Relaxed point defects in Zr8C3N2 (C2/m)

Each is one defect in a periodic cell, named by the atoms that it adds and removes. Nearby atoms may have rearranged, and its site needn't be the most stable one. Unless it was free, the lattice is the bulk crystal's, which may come from another functional.

One interstitial He atom (C12HeN8Zr32), relaxed in r2SCAN with the lattice free:
53
Lattice="0 -13.2155 0 1.9521 -19.8233 -5.4198 15.3385 -39.6466 -10.8424" pbc="T T T"
Zr 15.415 -66.059 -14.88
Zr 15.415 -59.49 -14.88
Zr 15.341 -56.166 -14.776
Zr 15.344 -62.774 -14.736
N 13.452 -49.559 -13.532
Zr 14.462 -57.938 -12.317
Zr 14.462 -54.395 -12.317
Zr 14.431 -51.257 -12.276
Zr 14.431 -47.86 -12.276
He 13.474 -42.951 -11.286
Zr 7.725 -36.343 -9.46
Zr 7.669 -46.25 -9.372
Zr 10.537 -44.544 -9.424
Zr 7.734 -42.951 -9.445
Zr 10.537 -41.358 -9.424
Zr 7.669 -39.652 -9.372
Zr 10.529 -37.945 -9.424
Zr 10.529 -34.741 -9.424
N 11.513 -39.662 -8.158
C 8.63 -38 -8.151
N 11.499 -36.343 -8.156
C 8.63 -34.686 -8.151
N 11.513 -33.024 -8.158
C 8.645 -41.298 -8.142
C 8.645 -31.388 -8.142
Zr 6.745 -37.941 -6.873
Zr 9.483 -36.343 -6.866
Zr 6.745 -34.745 -6.873
Zr 9.626 -33.046 -6.925
Zr 6.763 -31.334 -6.864
Zr 6.763 -28.137 -6.864
Zr 9.626 -26.425 -6.925
Zr 9.55 -29.735 -6.835
C 1.972 -33.027 -5.432
C 7.674 -29.735 -5.432
C 1.972 -26.444 -5.432
C 7.647 -23.128 -5.435
Zr 2.864 -24.824 -4.005
Zr 2.864 -21.431 -4.005
Zr 2.861 -18.222 -3.996
Zr 2.861 -14.818 -3.996
N 3.837 -23.128 -2.721
C 0.986 -21.484 -2.701
N 3.836 -19.829 -2.72
C 0.982 -18.186 -2.725
N 3.834 -16.52 -2.725
C 0.982 -14.854 -2.725
N 3.836 -13.211 -2.72
C 0.986 -11.556 -2.701
Zr 1.935 -16.52 -1.488
Zr 1.966 -9.912 -1.476
Zr 1.893 -13.202 -1.418
Zr 1.893 -6.622 -1.418

One interstitial S atom (C15N10SZr40), relaxed in r2SCAN with the lattice free:
66
Lattice="-7.6732 -3.3147 5.4369 9.4805 -0.0014 5.4228 -5.7188 9.9446 0.0035" pbc="T T T"
Zr -1.884 -0.023 1.408
Zr -4.8 4.919 1.432
Zr -1.895 6.647 1.411
Zr -4.806 8.321 1.443
Zr 0.913 1.532 1.483
Zr -1.961 3.314 1.534
N -3.811 -0.005 2.682
N 1.891 -0.032 2.746
C -0.978 1.647 2.738
N -3.863 3.318 2.746
N 1.872 3.315 2.748
C -6.692 4.983 2.711
C -0.977 4.98 2.738
N -3.836 6.627 2.71
C -6.701 8.275 2.72
C -0.981 8.293 2.716
Zr -5.713 -0.001 3.893
Zr 5.709 0.006 3.931
Zr -5.72 6.628 3.94
Zr -2.874 -1.606 3.995
Zr -0.075 -0.021 4.039
Zr -2.876 1.589 3.998
Zr 2.86 1.711 3.997
Zr -5.79 3.336 4.019
Zr 0.001 3.314 3.969
Zr -8.587 4.936 3.987
Zr 2.865 4.92 3.995
Zr -2.872 5.036 3.999
Zr -0.074 6.649 4.037
Zr -2.867 8.232 3.998
S -7.674 -0.001 5.432
C -1.96 -0.008 5.431
C 3.766 3.319 5.419
C -7.68 3.356 5.429
C -1.956 6.628 5.427
C 3.768 9.9 5.424
Zr -3.838 -0.004 6.842
Zr 1.881 3.332 6.811
Zr -3.838 6.608 6.816
Zr -1.059 -1.609 6.855
Zr 1.805 -0.002 6.881
Zr -1.054 1.601 6.853
Zr 4.682 1.723 6.852
Zr -6.763 1.781 6.917
Zr -3.903 3.306 6.919
Zr -6.772 4.928 6.872
Zr -1.046 5.024 6.856
Zr -9.629 6.633 6.928
Zr 1.808 6.628 6.914
Zr -1.041 8.22 6.854
C -2.934 -1.656 8.146
C 2.784 -1.668 8.112
N -0.066 -0.004 8.102
C -2.933 1.653 8.141
C 2.785 1.664 8.112
N -0.084 3.343 8.104
C -2.931 4.963 8.138
N -5.803 6.6 8.109
N -0.076 6.63 8.144
N -5.782 3.341 8.182
Zr 0.896 -1.784 9.37
Zr -2.029 0.001 9.445
Zr 0.894 1.779 9.367
Zr -1.957 3.309 9.363
Zr -4.814 5.013 9.419
Zr -2.018 6.609 9.442

One interstitial H atom (C15HN10Zr40), relaxed in r2SCAN with the lattice free:
66
Lattice="-7.6617 -3.299 5.4043 9.4712 -0.0047 5.3949 -5.7133 9.8947 -0.0024" pbc="T T T"
Zr -1.884 -0.009 1.396
Zr 0.91 1.586 1.423
Zr -4.805 4.889 1.426
Zr -1.888 6.594 1.392
Zr -4.803 8.289 1.42
Zr -1.948 3.285 1.469
N -3.833 -0.005 2.694
N 1.879 -0.005 2.704
C -0.977 1.645 2.697
N -3.838 3.294 2.709
N 1.878 3.29 2.688
C -6.691 4.946 2.702
C -0.982 4.938 2.693
N -3.835 6.59 2.697
C -6.692 8.236 2.698
C -0.978 8.244 2.699
Zr -5.715 -0.005 3.927
Zr 5.707 -0.009 3.923
Zr -0.008 3.293 3.92
Zr -5.717 6.591 3.922
Zr -2.866 -1.6 3.976
Zr -0.072 -0.003 4
Zr -2.864 1.593 3.973
Zr 2.848 1.7 3.972
Zr -5.784 3.292 4.004
Zr -8.579 4.891 3.977
Zr 2.845 4.89 3.972
Zr -2.865 4.993 3.974
Zr -0.075 6.587 3.995
Zr -2.867 8.185 3.971
C -1.952 -0.007 5.4
C -7.662 3.292 5.399
C 3.755 3.288 5.397
H 6.613 4.937 5.393
C -1.956 6.587 5.396
C 3.756 9.885 5.392
Zr -1.041 -1.604 6.825
Zr -3.832 -0.007 6.801
Zr -1.042 1.587 6.822
Zr -6.752 1.69 6.824
Zr 4.672 1.69 6.819
Zr 1.877 3.288 6.792
Zr -6.755 4.881 6.823
Zr -1.043 4.987 6.823
Zr -3.835 6.584 6.796
Zr -1.041 8.18 6.82
Zr 1.81 -0.011 6.873
Zr -3.9 3.287 6.876
Zr -9.614 6.589 6.873
Zr 1.807 6.585 6.869
C -2.929 -1.664 8.097
C 2.785 -1.655 8.098
N -0.072 -0.01 8.099
C -2.926 1.642 8.103
C 2.784 1.635 8.094
N -5.786 3.29 8.108
N -0.069 3.286 8.087
C -2.93 4.935 8.099
N -5.786 6.585 8.092
N -0.074 6.585 8.102
Zr -1.959 3.296 9.327
Zr 0.896 -1.709 9.376
Zr -2.02 -0.014 9.404
Zr 0.898 1.691 9.37
Zr -4.817 4.994 9.373
Zr -2.023 6.589 9.4

One interstitial Zn atom (C15N10ZnZr40), relaxed in r2SCAN with the lattice free:
66
Lattice="-7.6865 -3.314 5.4518 9.4975 -0.002 5.4379 -5.7296 9.944 0.0033" pbc="T T T"
Zr -1.887 -0.02 1.368
Zr 0.915 1.592 1.401
Zr -4.844 4.909 1.408
Zr -1.881 6.654 1.376
Zr -4.829 8.349 1.421
Zr -1.953 3.316 1.461
N -3.864 3.312 2.642
N 1.919 3.309 2.643
N -3.859 -0.035 2.665
N 1.881 0 2.704
C -0.982 1.646 2.662
C -6.711 4.968 2.712
C -0.987 4.986 2.668
N -3.862 6.665 2.658
C -6.711 8.288 2.703
C -0.986 8.294 2.705
Zr 0.064 3.315 3.848
Zr -5.739 -0.002 3.935
Zr 5.72 -0.006 3.925
Zr -2.906 1.531 3.907
Zr -2.914 5.101 3.911
Zr -5.739 6.637 3.925
Zr -2.861 -1.603 3.99
Zr -0.076 0.007 4.002
Zr 2.854 1.705 3.978
Zr -5.786 3.316 4.02
Zr -8.576 4.918 4.012
Zr 2.848 4.898 3.999
Zr -0.095 6.628 4.015
Zr -2.884 8.247 3.987
C -1.948 -0.05 5.431
C -7.679 3.326 5.433
Zn -1.963 3.313 5.43
C 3.753 3.301 5.426
C -1.978 6.677 5.429
Zr -3.83 -0.002 6.844
Zr 4.65 1.708 6.848
Zr 1.86 3.31 6.839
Zr -1.042 -1.621 6.872
Zr 1.814 -0.011 6.934
Zr -1.012 1.525 6.948
Zr -6.774 1.728 6.86
Zr -6.78 4.921 6.881
Zr -9.646 6.632 6.934
Zr -3.85 6.619 6.857
Zr 1.813 6.628 6.925
Zr -1.065 8.23 6.869
Zr -3.99 3.311 7.011
Zr -1.02 5.095 6.952
C 2.785 1.658 8.148
C -2.94 -1.667 8.154
C 2.785 -1.662 8.156
N -0.064 -0.039 8.201
C -2.939 1.64 8.192
N -5.845 3.317 8.216
N -0.062 3.314 8.217
C -2.943 4.98 8.197
N -5.807 6.626 8.156
N -0.067 6.661 8.194
Zr 0.903 -1.723 9.438
Zr -1.972 3.31 9.398
Zr -2.044 -0.028 9.484
Zr 0.918 1.717 9.451
Zr -4.841 5.035 9.458
Zr -2.039 6.646 9.492
C -3.922 6.627 10.876

One interstitial O atom (C15N10OZr40), relaxed in r2SCAN with the lattice free:
66
Lattice="-7.6479 -3.2978 5.3912 9.4639 -0.0026 5.397 -5.7055 9.8938 -0.0044" pbc="T T T"
Zr -1.905 0.002 1.395
Zr 0.871 1.626 1.395
Zr -1.904 3.315 1.431
Zr -4.801 4.907 1.412
Zr -1.902 6.629 1.391
Zr -4.812 8.315 1.422
N -3.85 0.017 2.705
N 1.86 0.023 2.695
C -0.988 1.675 2.686
N -3.833 3.315 2.684
N 1.85 3.316 2.686
C -6.689 4.97 2.69
C -0.983 4.957 2.682
N -3.841 6.613 2.683
C -6.7 8.256 2.694
C -0.991 8.272 2.695
Zr 5.687 0.023 3.927
Zr -0.014 3.317 3.933
Zr -5.718 6.616 3.916
Zr -2.883 -1.574 3.977
Zr -5.78 0.017 3.958
Zr -0.082 0.02 3.997
Zr -2.88 1.615 3.96
Zr 2.823 1.715 3.969
Zr -5.778 3.33 3.994
Zr -8.577 4.911 3.962
Zr 2.827 4.915 3.967
Zr -2.872 5.017 3.954
Zr -0.083 6.618 3.993
Zr -2.878 8.214 3.971
O -7.666 0.017 5.39
C -1.956 0.021 5.394
C 9.443 0.004 5.398
C -7.662 3.325 5.388
C 3.736 3.309 5.392
C -1.963 6.612 5.391
Zr -1.046 -1.586 6.819
Zr -3.828 0.016 6.79
Zr -1.043 1.614 6.817
Zr -6.775 1.706 6.786
Zr 4.66 1.715 6.826
Zr 1.862 3.31 6.789
Zr -6.754 4.912 6.814
Zr -1.048 5.009 6.81
Zr -3.842 6.605 6.788
Zr -1.054 8.206 6.827
Zr 1.794 0.013 6.853
Zr -3.907 3.307 6.859
Zr -9.616 6.622 6.859
Zr 1.793 6.607 6.865
C -2.934 -1.636 8.091
C 2.764 -1.628 8.103
N -0.069 0.014 8.1
C -2.934 1.668 8.086
C 2.768 1.655 8.1
N -5.787 3.311 8.089
N -0.079 3.306 8.091
C -2.934 4.952 8.087
N -5.786 6.615 8.084
N -0.084 6.61 8.098
Zr -1.958 3.304 9.313
Zr 0.908 -1.675 9.391
Zr -2.039 0.016 9.387
Zr 0.91 1.703 9.391
Zr -4.819 5.013 9.358
Zr -2.023 6.594 9.39

One interstitial B atom (BC15N10Zr40), relaxed in r2SCAN with the lattice free:
66
Lattice="-7.6478 -3.3066 5.4081 9.4763 0 5.4334 -5.7079 9.919 -0.0087" pbc="T T T"
C 0.008 0.001 0.012
Zr -1.866 -0.001 1.418
Zr 0.916 1.597 1.443
Zr -4.797 4.892 1.439
Zr -1.879 6.605 1.404
Zr -4.794 8.315 1.435
Zr -1.945 3.301 1.489
N 1.885 -0.002 2.685
C -0.969 1.656 2.718
N -3.811 3.323 2.733
N 1.871 3.321 2.71
C -6.672 4.965 2.715
C -0.972 4.952 2.716
N -3.833 6.594 2.699
C -6.675 8.262 2.714
C -0.969 8.266 2.7
N -3.821 0 2.755
Zr 0.008 3.297 3.938
Zr -5.699 6.616 3.942
Zr -2.852 -1.599 3.997
Zr -5.712 -0.003 3.967
Zr -0.07 0 4.023
Zr 5.662 0 3.985
Zr -2.85 1.602 3.997
Zr 2.877 1.668 4.034
Zr -5.765 3.312 4.028
Zr -8.553 4.898 3.996
Zr 2.842 4.902 3.997
Zr -2.847 5.025 3.992
Zr -0.06 6.602 4.014
Zr -2.828 8.251 4.022
C -1.944 -0.003 5.429
B 3.77 -0.001 5.437
C -7.646 3.305 5.42
C 3.763 3.353 5.436
C -1.93 6.564 5.429
Zr -3.816 0.008 6.828
Zr -6.739 1.712 6.843
Zr 4.66 1.666 6.843
Zr -3.802 6.598 6.833
Zr -1.044 8.249 6.831
Zr -1.012 -1.594 6.864
Zr 1.879 -0.002 6.889
Zr -1.013 1.594 6.857
Zr -3.881 3.303 6.914
Zr 1.893 3.315 6.851
Zr -6.73 4.906 6.855
Zr -1.009 5.015 6.867
Zr -9.579 6.614 6.873
Zr 1.825 6.62 6.927
C -2.907 -1.651 8.121
C -2.909 1.659 8.138
N -5.764 3.308 8.137
N -0.052 3.303 8.136
C -2.906 4.952 8.135
N -5.745 6.614 8.118
C 2.799 -1.658 8.161
N -0.071 -0.003 8.155
C 2.801 1.651 8.164
N -0.038 6.596 8.155
Zr 0.904 -1.714 9.417
Zr -2.014 0.013 9.44
Zr 0.914 1.705 9.418
Zr -1.934 3.307 9.359
Zr -4.802 5.017 9.416
Zr -1.999 6.603 9.445
